Relaxed structures from a DFT study of the Σ51 (772)[1-10] symmetric tilt grain boundary in bcc Nb

They can include metastable forms and reference structures, such as a clean host or a free molecule. Learned potentials proposed many of the starting structures, and made any amorphous part.

One form of the boundary (Nb170), relaxed in r2SCAN:
170
Lattice="9.3435 0 0 4.6718 11.7956 0 0 0 28.0114" pbc="T T T"
Nb 8.192 0.454 0.21
Nb 3.497 0.455 0.258
Nb 5.855 10.593 0.708
Nb 10.503 10.594 0.698
Nb 8.192 9.048 1.109
Nb 12.844 9.017 1.07
Nb 10.515 7.457 1.342
Nb 5.838 7.487 1.36
Nb 3.502 5.816 1.491
Nb 8.178 5.848 1.46
Nb 10.522 4.109 1.7
Nb 5.839 4.172 1.68
Nb 8.196 2.473 2.131
Nb 3.513 2.36 2.298
Nb 5.918 0.811 2.41
Nb 1.124 0.781 2.455
Nb 12.795 10.921 2.883
Nb 8.261 10.997 2.995
Nb 10.511 9.521 3.675
Nb 8.207 4.799 3.845
Nb 5.844 6.338 3.779
Nb 10.511 6.295 3.775
Nb 3.498 7.921 3.758
Nb 8.178 7.96 3.762
Nb 5.829 9.636 3.772
Nb 3.491 4.739 3.862
Nb 5.929 3.011 4.078
Nb 10.451 2.903 4.183
Nb 8.575 0.526 4.89
Nb 2.336 0.448 4.977
Nb 5.44 0.526 5.065
Nb 3.564 2.903 5.772
Nb 8.086 3.011 5.877
Nb 10.525 4.739 6.093
Nb 5.809 4.799 6.11
Nb 3.504 6.295 6.179
Nb 8.172 6.338 6.176
Nb 10.517 7.921 6.196
Nb 5.838 7.96 6.193
Nb 8.187 9.636 6.183
Nb 12.848 9.521 6.279
Nb 5.754 10.997 6.959
Nb 10.564 10.921 7.072
Nb 3.547 0.781 7.5
Nb 8.098 0.811 7.544
Nb 1.158 2.36 7.657
Nb 5.819 2.473 7.824
Nb 3.493 4.109 8.255
Nb 8.176 4.172 8.275
Nb 5.837 5.848 8.494
Nb 10.513 5.816 8.463
Nb 3.5 7.457 8.612
Nb 8.177 7.487 8.595
Nb 5.824 9.048 8.846
Nb 10.515 9.017 8.884
Nb 8.16 10.593 9.247
Nb 12.855 10.594 9.257
Nb 1.175 0.455 9.697
Nb 5.823 0.454 9.745
Nb 3.488 2.047 10.133
Nb 8.181 2.043 10.137
Nb 5.831 3.647 10.497
Nb 10.511 3.621 10.46
Nb 3.49 5.298 10.717
Nb 8.177 5.302 10.726
Nb 5.832 6.972 10.919
Nb 10.505 6.955 10.923
Nb 3.491 8.578 11.201
Nb 8.176 8.587 11.189
Nb 5.832 10.198 11.51
Nb 10.509 10.196 11.542
Nb 3.498 0.005 11.98
Nb 12.842 11.79 11.98
Nb 1.166 1.599 12.419
Nb 5.832 1.598 12.45
Nb 3.491 3.217 12.759
Nb 8.176 3.209 12.771
Nb 5.832 4.824 13.041
Nb 10.505 4.84 13.037
Nb 3.49 6.498 13.243
Nb 8.177 6.494 13.234
Nb 5.831 8.148 13.464
Nb 10.511 8.175 13.5
Nb 12.832 9.748 13.827
Nb 8.181 9.753 13.824
Nb 5.823 11.342 14.215
Nb 10.518 11.34 14.264
Nb 3.512 1.202 14.704
Nb 8.16 1.202 14.713
Nb 5.824 2.747 15.114
Nb 1.171 2.779 15.076
Nb 3.5 4.339 15.348
Nb 8.177 4.309 15.365
Nb 5.837 5.947 15.466
Nb 10.513 5.979 15.497
Nb 8.176 7.624 15.686
Nb 3.493 7.687 15.705
Nb 5.819 9.322 16.137
Nb 10.502 9.436 16.303
Nb 8.098 10.985 16.416
Nb 12.891 11.015 16.46
Nb 1.22 0.875 16.888
Nb 5.754 0.799 17.001
Nb 3.505 2.275 17.681
Nb 8.187 2.16 17.778
Nb 5.838 3.836 17.767
Nb 10.517 3.875 17.764
Nb 3.504 5.5 17.781
Nb 8.172 5.458 17.784
Nb 5.809 6.997 17.85
Nb 10.525 7.056 17.867
Nb 8.086 8.785 18.084
Nb 3.564 8.893 18.189
Nb 5.44 11.27 18.895
Nb 11.679 11.348 18.983
Nb 8.575 11.27 19.071
Nb 10.451 8.893 19.778
Nb 5.929 8.785 19.882
Nb 8.207 6.997 20.116
Nb 3.491 7.056 20.099
Nb 5.829 2.16 20.188
Nb 8.178 3.836 20.199
Nb 3.498 3.875 20.202
Nb 5.844 5.458 20.182
Nb 10.511 5.5 20.185
Nb 1.167 2.275 20.285
Nb 8.261 0.799 20.965
Nb 3.452 0.875 21.078
Nb 10.468 11.015 21.506
Nb 5.918 10.985 21.55
Nb 12.857 9.436 21.663
Nb 8.196 9.322 21.829
Nb 5.839 7.624 22.281
Nb 10.522 7.687 22.261
Nb 8.178 5.947 22.5
Nb 3.502 5.979 22.469
Nb 5.838 4.309 22.601
Nb 10.515 4.339 22.618
Nb 8.192 2.747 22.852
Nb 3.501 2.779 22.89
Nb 1.16 1.202 23.262
Nb 5.855 1.202 23.253
Nb 12.841 11.34 23.702
Nb 8.192 11.342 23.751
Nb 10.527 9.748 24.139
Nb 5.835 9.753 24.142
Nb 8.184 8.148 24.502
Nb 3.504 8.175 24.466
Nb 5.839 6.494 24.732
Nb 10.525 6.498 24.723
Nb 3.511 4.84 24.929
Nb 8.183 4.824 24.925
Nb 5.839 3.209 25.195
Nb 10.524 3.217 25.207
Nb 3.506 1.599 25.547
Nb 8.183 1.598 25.516
Nb 1.174 0.005 25.986
Nb 10.517 11.79 25.986
Nb 12.849 10.196 26.424
Nb 8.183 10.198 26.456
Nb 5.839 8.587 26.777
Nb 10.524 8.578 26.765
Nb 3.511 6.955 27.043
Nb 8.183 6.972 27.047
Nb 5.839 5.302 27.24
Nb 10.525 5.298 27.249
Nb 3.504 3.621 27.506
Nb 8.184 3.647 27.47
Nb 1.183 2.047 27.833
Nb 5.835 2.043 27.829

One form of the boundary (Nb166), relaxed in r2SCAN:
166
Lattice="9.3435 0 0 4.6718 11.7956 0 0 0 27.3666" pbc="T T T"
Nb 6.993 8.963 0.195
Nb 11.694 8.958 0.189
Nb 9.353 7.34 0.498
Nb 4.673 7.365 0.474
Nb 2.346 5.683 0.685
Nb 7.01 5.675 0.693
Nb 4.673 4.019 0.918
Nb 9.357 4.002 0.899
Nb 2.344 2.405 1.207
Nb 7.014 2.398 1.178
Nb 4.67 0.8 1.612
Nb 9.356 0.798 1.596
Nb 7.009 11.005 2.089
Nb 11.684 10.994 2.072
Nb 4.674 9.402 2.489
Nb 9.347 9.392 2.488
Nb 7.007 7.799 2.772
Nb 11.69 7.777 2.767
Nb 4.672 6.124 2.984
Nb 9.355 6.113 2.985
Nb 2.342 4.434 3.209
Nb 7.017 4.455 3.173
Nb 4.666 2.832 3.493
Nb 9.36 2.842 3.485
Nb 2.321 1.245 3.926
Nb 7.031 1.246 3.876
Nb 4.685 11.397 4.389
Nb 9.336 11.405 4.374
Nb 11.677 9.825 4.78
Nb 7.023 9.86 4.818
Nb 4.672 8.295 5.094
Nb 9.345 8.267 5.07
Nb 11.676 6.62 5.226
Nb 7.012 6.651 5.197
Nb 9.351 4.903 5.407
Nb 4.676 4.975 5.386
Nb 7.028 3.261 5.821
Nb 2.345 3.154 5.976
Nb 4.744 1.601 6.092
Nb 9.301 1.57 6.136
Nb 11.625 11.727 6.582
Nb 2.42 0.001 6.694
Nb 9.341 10.323 7.372
Nb 4.676 7.131 7.491
Nb 9.344 7.09 7.489
Nb 11.672 8.721 7.472
Nb 7.013 8.76 7.477
Nb 4.661 10.44 7.475
Nb 2.318 5.521 7.564
Nb 7.043 5.582 7.554
Nb 4.758 3.798 7.776
Nb 9.287 3.689 7.882
Nb 7.426 1.316 8.597
Nb 1.187 1.246 8.684
Nb 4.291 1.32 8.776
Nb 2.403 3.693 9.483
Nb 6.92 3.796 9.584
Nb 9.358 5.52 9.8
Nb 4.643 5.582 9.803
Nb 7.005 7.132 9.868
Nb 11.678 7.09 9.869
Nb 9.348 8.72 9.888
Nb 4.667 8.76 9.884
Nb 7.019 10.44 9.893
Nb 11.679 10.324 9.986
Nb 9.265 -0.001 10.673
Nb 9.397 11.724 10.795
Nb 2.385 1.573 11.23
Nb 6.933 1.6 11.273
Nb 9.336 3.143 11.378
Nb 4.658 3.263 11.545
Nb 2.326 4.908 11.952
Nb 7.01 4.969 11.974
Nb 9.346 6.623 12.135
Nb 4.668 6.649 12.161
Nb 7.006 8.296 12.27
Nb 11.674 8.265 12.286
Nb 4.65 9.854 12.542
Nb 9.346 9.825 12.592
Nb 6.988 11.4 12.98
Nb 11.694 11.396 12.993
Nb 9.356 1.243 13.446
Nb 4.66 1.243 13.489
Nb 2.321 2.837 13.872
Nb 7.023 2.832 13.878
Nb 9.342 4.43 14.158
Nb 4.662 4.456 14.181
Nb 7.005 6.12 14.376
Nb 11.669 6.112 14.368
Nb 4.658 7.794 14.582
Nb 9.342 7.777 14.601
Nb 7.001 9.398 14.862
Nb 11.671 9.39 14.89
Nb 4.659 10.998 15.279
Nb 9.345 10.996 15.296
Nb 2.332 0.801 15.756
Nb 7.006 0.791 15.772
Nb 4.668 2.403 16.171
Nb 9.341 2.393 16.173
Nb 2.325 4.018 16.45
Nb 7.008 3.997 16.455
Nb 4.66 5.683 16.669
Nb 9.343 5.671 16.667
Nb 6.998 7.341 16.857
Nb 11.673 7.361 16.892
Nb 4.656 8.954 17.168
Nb 9.35 8.963 17.176
Nb 6.984 10.549 17.56
Nb 11.695 10.55 17.609
Nb 4.68 0.391 18.057
Nb 9.33 0.399 18.072
Nb 6.992 1.936 18.501
Nb 2.338 1.971 18.464
Nb 4.67 3.528 18.753
Nb 9.343 3.5 18.778
Nb 7.003 5.145 18.881
Nb 2.339 5.175 18.909
Nb 9.339 6.821 19.069
Nb 4.664 6.892 19.09
Nb 6.988 8.535 19.505
Nb 11.671 8.642 19.659
Nb 4.714 10.225 19.819
Nb 9.272 10.195 19.776
Nb 2.39 0.069 20.266
Nb 6.924 -0.001 20.377
Nb 4.674 1.473 21.056
Nb 9.354 1.356 21.158
Nb 7.003 3.036 21.16
Nb 2.343 3.075 21.155
Nb 4.672 4.705 21.173
Nb 9.339 4.665 21.174
Nb 6.972 6.214 21.237
Nb 11.697 6.275 21.247
Nb 9.257 7.998 21.459
Nb 4.728 8.107 21.565
Nb 6.589 10.479 22.281
Nb 12.828 10.549 22.367
Nb 9.724 10.476 22.46
Nb 11.612 8.102 23.167
Nb 7.095 8 23.267
Nb 9.372 6.213 23.486
Nb 4.657 6.276 23.483
Nb 6.996 1.356 23.577
Nb 9.349 3.035 23.568
Nb 4.667 3.075 23.571
Nb 2.338 4.706 23.552
Nb 7.01 4.664 23.551
Nb 2.336 1.472 23.669
Nb 0.079 0.001 24.356
Nb 4.618 0.071 24.478
Nb 11.63 10.223 24.913
Nb 7.082 10.196 24.956
Nb 4.68 8.652 25.062
Nb 9.358 8.533 25.228
Nb 11.689 6.888 25.636
Nb 7.006 6.826 25.658
Nb 9.348 5.147 25.844
Nb 4.669 5.173 25.818
Nb 2.341 3.53 25.969
Nb 7.01 3.5 25.953
Nb 9.365 1.942 26.225
Nb 4.669 1.971 26.276
Nb 2.321 0.4 26.677
Nb 7.027 0.396 26.663
Nb 4.659 10.553 27.13
Nb 9.356 10.553 27.173

One form of the boundary (Nb168), relaxed in r2SCAN:
168
Lattice="9.3435 0 0 4.6718 11.7956 0 0 0 27.7772" pbc="T T T"
Nb 3.506 0.225 0.275
Nb 8.173 0.222 0.272
Nb 5.84 10.43 0.76
Nb 10.51 10.438 0.779
Nb 8.185 8.831 1.112
Nb 12.838 8.83 1.114
Nb 5.84 7.23 1.324
Nb 10.511 7.229 1.323
Nb 3.5 5.55 1.445
Nb 8.18 5.554 1.448
Nb 5.842 3.865 1.682
Nb 10.51 3.859 1.704
Nb 8.181 2.25 2.06
Nb 3.498 2.251 2.061
Nb 1.166 0.632 2.61
Nb 5.841 0.625 2.598
Nb 8.131 10.777 3.06
Nb 12.891 10.777 3.062
Nb 5.839 9.3 3.519
Nb 10.512 9.361 3.583
Nb 5.84 6.082 3.701
Nb 10.511 6.099 3.708
Nb 3.488 7.725 3.656
Nb 8.191 7.726 3.66
Nb 3.497 4.441 3.818
Nb 8.183 4.44 3.819
Nb 1.167 2.628 4.344
Nb 5.84 2.694 4.292
Nb 3.568 0.887 4.665
Nb 8.111 0.892 4.666
Nb 5.839 11.312 5.757
Nb 3.504 3.078 6.059
Nb 8.176 3.078 6.061
Nb 5.84 4.849 6.057
Nb 10.511 4.849 6.063
Nb 3.504 6.388 6.06
Nb 8.176 6.388 6.06
Nb 5.84 8.052 6.05
Nb 10.511 8.052 6.069
Nb 8.176 9.712 6.059
Nb 12.847 9.712 6.061
Nb 10.511 11.312 6.363
Nb 3.439 0.892 7.454
Nb 8.24 0.887 7.455
Nb 5.839 2.628 7.776
Nb 1.168 2.694 7.827
Nb 3.511 4.44 8.3
Nb 8.169 4.441 8.302
Nb 5.84 6.099 8.412
Nb 10.512 6.082 8.418
Nb 3.52 7.726 8.46
Nb 8.16 7.725 8.464
Nb 5.84 9.361 8.536
Nb 10.511 9.3 8.601
Nb 8.219 10.777 9.057
Nb 12.803 10.777 9.06
Nb 1.169 0.625 9.522
Nb 5.838 0.632 9.509
Nb 3.509 2.25 10.06
Nb 8.17 2.251 10.059
Nb 5.838 3.859 10.415
Nb 10.514 3.865 10.438
Nb 8.172 5.55 10.674
Nb 3.508 5.554 10.672
Nb 5.84 7.229 10.797
Nb 10.512 7.23 10.796
Nb 3.513 8.831 11.008
Nb 8.166 8.83 11.005
Nb 5.838 10.438 11.341
Nb 10.512 10.43 11.359
Nb 3.501 0.222 11.847
Nb 8.178 0.225 11.845
Nb 5.841 1.796 12.349
Nb 1.166 1.808 12.358
Nb 3.509 3.396 12.706
Nb 8.171 3.404 12.696
Nb 5.836 5.051 12.921
Nb 10.515 5.057 12.915
Nb 3.507 6.744 13.087
Nb 8.172 6.739 13.093
Nb 5.835 8.399 13.303
Nb 10.516 8.392 13.312
Nb 8.177 9.988 13.65
Nb 12.846 9.999 13.66
Nb 5.842 11.574 14.161
Nb 10.509 11.571 14.164
Nb 8.175 1.365 14.649
Nb 3.505 1.358 14.667
Nb 1.178 2.965 15.003
Nb 5.831 2.965 15
Nb 3.504 4.567 15.212
Nb 8.175 4.566 15.212
Nb 5.835 6.242 15.337
Nb 10.515 6.246 15.334
Nb 3.506 7.937 15.593
Nb 8.173 7.931 15.571
Nb 5.834 9.546 15.948
Nb 10.517 9.544 15.95
Nb 8.174 11.17 16.486
Nb 12.849 11.164 16.499
Nb 5.884 1.019 16.949
Nb 1.124 1.018 16.951
Nb 8.176 2.496 17.407
Nb 3.504 2.434 17.472
Nb 5.824 4.069 17.548
Nb 10.527 4.07 17.544
Nb 3.504 5.696 17.596
Nb 8.175 5.713 17.59
Nb 5.832 7.356 17.708
Nb 10.518 7.355 17.707
Nb 8.175 9.102 18.181
Nb 12.848 9.168 18.233
Nb 5.904 10.904 18.554
Nb 10.447 10.908 18.554
Nb 8.176 0.483 19.646
Nb 1.168 2.083 19.949
Nb 5.84 2.083 19.947
Nb 8.176 3.743 19.939
Nb 5.84 5.408 19.949
Nb 10.511 5.408 19.948
Nb 8.176 6.947 19.945
Nb 5.839 8.717 19.95
Nb 10.511 8.717 19.947
Nb 3.504 3.743 19.958
Nb 3.504 6.947 19.952
Nb 3.504 0.483 20.251
Nb 5.775 10.908 21.343
Nb 10.576 10.904 21.343
Nb 12.847 9.102 21.716
Nb 8.176 9.168 21.664
Nb 5.847 7.355 22.19
Nb 10.504 7.356 22.189
Nb 10.496 4.069 22.349
Nb 3.504 5.713 22.307
Nb 8.176 5.696 22.301
Nb 8.175 2.434 22.425
Nb 5.855 4.07 22.352
Nb 3.504 2.496 22.489
Nb 1.213 1.019 22.948
Nb 5.796 1.018 22.946
Nb 8.177 11.164 23.398
Nb 12.846 11.17 23.411
Nb 5.845 9.544 23.947
Nb 10.506 9.546 23.948
Nb 3.502 7.931 24.326
Nb 8.177 7.937 24.304
Nb 5.844 6.246 24.563
Nb 10.507 6.242 24.56
Nb 3.503 4.566 24.685
Nb 8.176 4.567 24.685
Nb 5.849 2.965 24.894
Nb 10.502 2.965 24.897
Nb 3.503 1.365 25.248
Nb 8.177 1.358 25.229
Nb 5.837 11.571 25.733
Nb 10.514 11.574 25.736
Nb 8.174 9.999 26.237
Nb 12.849 9.988 26.247
Nb 5.844 8.392 26.585
Nb 10.507 8.399 26.594
Nb 3.5 6.739 26.804
Nb 8.179 6.744 26.81
Nb 5.843 5.057 26.982
Nb 10.508 5.051 26.976
Nb 3.499 3.404 27.201
Nb 8.18 3.396 27.191
Nb 1.169 1.796 27.548
Nb 5.838 1.808 27.539

One form of the boundary (Nb84), relaxed in r2SCAN:
84
Lattice="4.6718 0 0 0 11.7956 0 0 0 27.745" pbc="T T T"
Nb 3.504 0.221 0.242
Nb 1.168 10.437 0.736
Nb 3.504 8.836 1.079
Nb 1.168 7.231 1.279
Nb 3.504 5.551 1.399
Nb 1.168 3.858 1.652
Nb 3.504 2.248 2.017
Nb 1.168 0.626 2.58
Nb 3.504 10.783 3.045
Nb 1.168 9.328 3.51
Nb 3.504 7.727 3.608
Nb 1.168 6.096 3.656
Nb 3.504 4.444 3.766
Nb 1.168 2.663 4.282
Nb 3.504 0.925 4.63
Nb 3.504 3.117 6.013
Nb 1.168 4.865 6.013
Nb 3.504 6.395 6.013
Nb 1.168 8.056 6.013
Nb 3.504 9.712 6.013
Nb 1.168 11.307 6.013
Nb 3.504 0.925 7.397
Nb 1.168 2.663 7.745
Nb 3.504 4.444 8.261
Nb 1.168 6.096 8.371
Nb 3.504 7.727 8.419
Nb 1.168 9.328 8.517
Nb 3.504 10.783 8.981
Nb 1.168 0.626 9.447
Nb 3.504 2.248 10.009
Nb 1.168 3.858 10.375
Nb 3.504 5.551 10.628
Nb 1.168 7.231 10.748
Nb 3.504 8.836 10.948
Nb 1.168 10.437 11.291
Nb 3.504 0.221 11.785
Nb 1.168 1.797 12.301
Nb 3.504 3.395 12.65
Nb 1.168 5.051 12.864
Nb 3.504 6.744 13.035
Nb 1.168 8.4 13.249
Nb 3.504 9.998 13.598
Nb 1.168 11.575 14.115
Nb 3.504 1.359 14.608
Nb 1.168 2.959 14.952
Nb 3.504 4.564 15.151
Nb 1.168 6.245 15.272
Nb 3.504 7.937 15.524
Nb 1.168 9.547 15.89
Nb 3.504 11.17 16.453
Nb 1.168 1.012 16.918
Nb 3.504 2.467 17.383
Nb 1.168 4.068 17.48
Nb 3.504 5.7 17.528
Nb 1.168 7.352 17.639
Nb 3.504 9.132 18.155
Nb 1.168 10.871 18.502
Nb 3.504 0.489 19.886
Nb 1.168 2.083 19.886
Nb 3.504 3.74 19.886
Nb 1.168 5.4 19.886
Nb 3.504 6.93 19.886
Nb 1.168 8.678 19.886
Nb 1.168 10.871 21.27
Nb 3.504 9.132 21.617
Nb 1.168 7.352 22.133
Nb 3.504 5.7 22.244
Nb 1.168 4.068 22.291
Nb 3.504 2.467 22.389
Nb 1.168 1.012 22.854
Nb 3.504 11.17 23.319
Nb 1.168 9.547 23.882
Nb 3.504 7.937 24.248
Nb 1.168 6.245 24.5
Nb 3.504 4.564 24.621
Nb 1.168 2.959 24.82
Nb 3.504 1.359 25.163
Nb 1.168 11.575 25.657
Nb 3.504 9.998 26.174
Nb 1.168 8.4 26.522
Nb 3.504 6.744 26.737
Nb 1.168 5.051 26.907
Nb 3.504 3.395 27.122
Nb 1.168 1.797 27.471

One form of the boundary (Nb82), relaxed in r2SCAN:
82
Lattice="4.6718 0 0 0 11.7956 0 0 0 27.1291" pbc="T T T"
Nb 3.504 0.107 0.225
Nb 1.168 10.312 0.661
Nb 3.504 8.713 1.055
Nb 1.168 7.097 1.322
Nb 3.504 5.405 1.583
Nb 1.168 3.774 1.814
Nb 3.504 2.186 2.061
Nb 1.168 0.535 2.565
Nb 3.504 10.709 2.923
Nb 1.168 9.269 3.431
Nb 3.504 7.671 3.603
Nb 1.168 5.987 3.691
Nb 3.504 4.084 4.164
Nb 3.504 0.845 4.521
Nb 1.168 2.454 4.453
Nb 1.168 4.822 5.914
Nb 3.504 6.499 5.932
Nb 1.168 8.086 5.93
Nb 3.504 9.764 5.919
Nb 1.168 11.4 6.085
Nb 3.504 1.277 6.97
Nb 1.168 2.761 7.465
Nb 3.504 4.43 7.808
Nb 1.168 6.16 8.218
Nb 3.504 7.781 8.307
Nb 1.168 9.415 8.392
Nb 3.504 10.956 8.689
Nb 1.168 0.719 9.127
Nb 3.504 2.363 9.653
Nb 1.168 3.991 10.083
Nb 3.504 5.62 10.391
Nb 1.168 7.319 10.574
Nb 3.504 8.974 10.735
Nb 1.168 10.552 11.064
Nb 3.504 0.343 11.447
Nb 1.168 1.928 11.941
Nb 3.504 3.535 12.353
Nb 1.168 5.183 12.637
Nb 3.504 6.835 12.845
Nb 1.168 8.471 13.057
Nb 3.504 10.094 13.361
Nb 1.168 11.689 13.79
Nb 3.504 1.483 14.225
Nb 1.168 3.083 14.619
Nb 3.504 4.699 14.887
Nb 1.168 6.391 15.147
Nb 3.504 8.021 15.378
Nb 1.168 9.61 15.626
Nb 3.504 11.261 16.129
Nb 1.168 1.087 16.487
Nb 3.504 2.527 16.995
Nb 1.168 4.125 17.167
Nb 3.504 5.809 17.256
Nb 1.168 7.711 17.729
Nb 3.504 9.342 18.018
Nb 1.168 10.95 18.086
Nb 1.168 2.032 19.484
Nb 3.504 3.71 19.494
Nb 1.168 5.296 19.497
Nb 3.504 6.974 19.479
Nb 3.504 0.395 19.65
Nb 1.168 10.518 20.535
Nb 3.504 9.035 21.029
Nb 1.168 7.366 21.373
Nb 3.504 5.636 21.783
Nb 1.168 4.015 21.871
Nb 3.504 2.381 21.956
Nb 1.168 0.839 22.253
Nb 3.504 11.076 22.692
Nb 1.168 9.432 23.218
Nb 3.504 7.804 23.648
Nb 1.168 6.176 23.955
Nb 3.504 4.477 24.139
Nb 1.168 2.822 24.3
Nb 3.504 1.244 24.628
Nb 1.168 11.453 25.012
Nb 3.504 9.868 25.506
Nb 1.168 8.261 25.917
Nb 3.504 6.613 26.202
Nb 1.168 4.961 26.41
Nb 3.504 3.324 26.621
Nb 1.168 1.701 26.926

One form of the boundary (Nb78), relaxed in r2SCAN:
78
Lattice="4.6718 0 0 0 11.7956 0 0 0 25.7601" pbc="T T T"
Nb 3.504 8.205 0.395
Nb 1.168 6.639 0.823
Nb 3.504 5.073 1.09
Nb 1.168 3.434 1.231
Nb 3.504 1.808 1.4
Nb 1.168 0.118 1.767
Nb 3.504 10.259 2.156
Nb 1.168 8.734 2.643
Nb 3.504 7.044 3.254
Nb 1.168 5.382 3.512
Nb 3.504 3.778 3.577
Nb 1.168 2.152 3.726
Nb 3.504 0.489 3.785
Nb 1.168 11.051 4.752
Nb 3.504 9.557 4.944
Nb 1.168 7.862 5.024
Nb 3.504 1.964 5.835
Nb 1.168 3.66 5.915
Nb 3.504 5.153 6.107
Nb 1.168 6.387 7.074
Nb 3.504 8.05 7.133
Nb 1.168 9.676 7.282
Nb 3.504 11.28 7.347
Nb 1.168 1.146 7.604
Nb 3.504 2.836 8.216
Nb 1.168 4.362 8.703
Nb 3.504 6.015 9.092
Nb 1.168 7.706 9.459
Nb 3.504 9.332 9.628
Nb 1.168 10.97 9.769
Nb 3.504 0.742 10.036
Nb 1.168 2.307 10.464
Nb 3.504 3.932 10.936
Nb 1.168 5.561 11.34
Nb 3.504 7.158 11.679
Nb 1.168 8.847 11.869
Nb 3.504 10.536 12.06
Nb 1.168 0.337 12.399
Nb 3.504 1.966 12.803
Nb 1.168 3.591 13.275
Nb 3.504 5.156 13.703
Nb 1.168 6.723 13.97
Nb 3.504 8.361 14.111
Nb 1.168 9.988 14.28
Nb 3.504 11.678 14.647
Nb 1.168 1.536 15.036
Nb 3.504 3.062 15.523
Nb 1.168 4.752 16.135
Nb 3.504 6.413 16.392
Nb 1.168 8.017 16.457
Nb 3.504 9.643 16.606
Nb 1.168 11.306 16.665
Nb 3.504 0.745 17.632
Nb 1.168 2.238 17.824
Nb 3.504 3.934 17.904
Nb 1.168 9.832 18.715
Nb 3.504 8.136 18.795
Nb 1.168 6.642 18.987
Nb 1.168 3.745 20.013
Nb 3.504 5.408 19.954
Nb 1.168 0.515 20.227
Nb 3.504 2.12 20.162
Nb 3.504 10.65 20.485
Nb 1.168 8.96 21.096
Nb 3.504 7.434 21.583
Nb 1.168 5.78 21.972
Nb 3.504 4.09 22.339
Nb 1.168 2.463 22.508
Nb 3.504 0.825 22.649
Nb 1.168 11.054 22.916
Nb 3.504 9.488 23.344
Nb 1.168 7.864 23.816
Nb 3.504 6.235 24.22
Nb 1.168 4.638 24.559
Nb 3.504 2.949 24.75
Nb 1.168 1.26 24.94
Nb 3.504 11.459 25.279
Nb 1.168 9.829 25.683

One form of the boundary (Nb82), relaxed in r2SCAN:
82
Lattice="4.6718 0 0 0 11.7956 0 0 0 27.129" pbc="T T T"
Nb 3.504 0.345 0.359
Nb 1.168 10.554 0.742
Nb 3.504 8.975 1.069
Nb 1.168 7.32 1.23
Nb 3.504 5.621 1.413
Nb 1.168 3.992 1.722
Nb 3.504 2.365 2.153
Nb 1.168 0.72 2.678
Nb 3.504 10.957 3.117
Nb 1.168 9.415 3.413
Nb 3.504 7.781 3.498
Nb 1.168 6.16 3.587
Nb 3.504 4.431 3.996
Nb 1.168 2.761 4.34
Nb 3.504 1.279 4.837
Nb 1.168 11.4 5.717
Nb 1.168 4.82 5.891
Nb 3.504 6.498 5.873
Nb 1.168 8.085 5.875
Nb 3.504 9.763 5.885
Nb 3.504 0.839 7.285
Nb 1.168 2.449 7.352
Nb 3.504 4.079 7.638
Nb 1.168 5.984 8.112
Nb 3.504 7.67 8.201
Nb 1.168 9.267 8.374
Nb 3.504 10.706 8.886
Nb 1.168 0.532 9.243
Nb 3.504 2.183 9.744
Nb 1.168 3.771 9.99
Nb 3.504 5.402 10.22
Nb 1.168 7.094 10.481
Nb 3.504 8.71 10.751
Nb 1.168 10.31 11.146
Nb 3.504 0.104 11.582
Nb 1.168 1.7 12.009
Nb 3.504 3.323 12.312
Nb 1.168 4.959 12.523
Nb 3.504 6.611 12.731
Nb 1.168 8.259 13.017
Nb 3.504 9.866 13.43
Nb 1.168 11.451 13.924
Nb 3.504 1.242 14.306
Nb 1.168 2.82 14.634
Nb 3.504 4.476 14.794
Nb 1.168 6.174 14.978
Nb 3.504 7.803 15.286
Nb 1.168 9.431 15.718
Nb 3.504 11.075 16.243
Nb 1.168 0.838 16.681
Nb 3.504 2.38 16.977
Nb 1.168 4.014 17.062
Nb 3.504 5.635 17.151
Nb 1.168 7.365 17.561
Nb 3.504 9.034 17.905
Nb 1.168 10.516 18.402
Nb 3.504 0.395 19.282
Nb 1.168 2.033 19.45
Nb 3.504 3.711 19.439
Nb 1.168 5.298 19.437
Nb 3.504 6.976 19.455
Nb 1.168 10.957 20.85
Nb 3.504 9.346 20.916
Nb 1.168 7.717 21.203
Nb 3.504 5.811 21.677
Nb 1.168 4.126 21.766
Nb 3.504 2.528 21.939
Nb 1.168 1.09 22.45
Nb 3.504 11.263 22.807
Nb 1.168 9.612 23.309
Nb 3.504 8.024 23.555
Nb 1.168 6.393 23.785
Nb 3.504 4.701 24.046
Nb 1.168 3.086 24.316
Nb 3.504 1.486 24.711
Nb 1.168 11.691 25.147
Nb 3.504 10.096 25.574
Nb 1.168 8.473 25.877
Nb 3.504 6.837 26.087
Nb 1.168 5.185 26.296
Nb 3.504 3.537 26.582
Nb 1.168 1.93 26.994
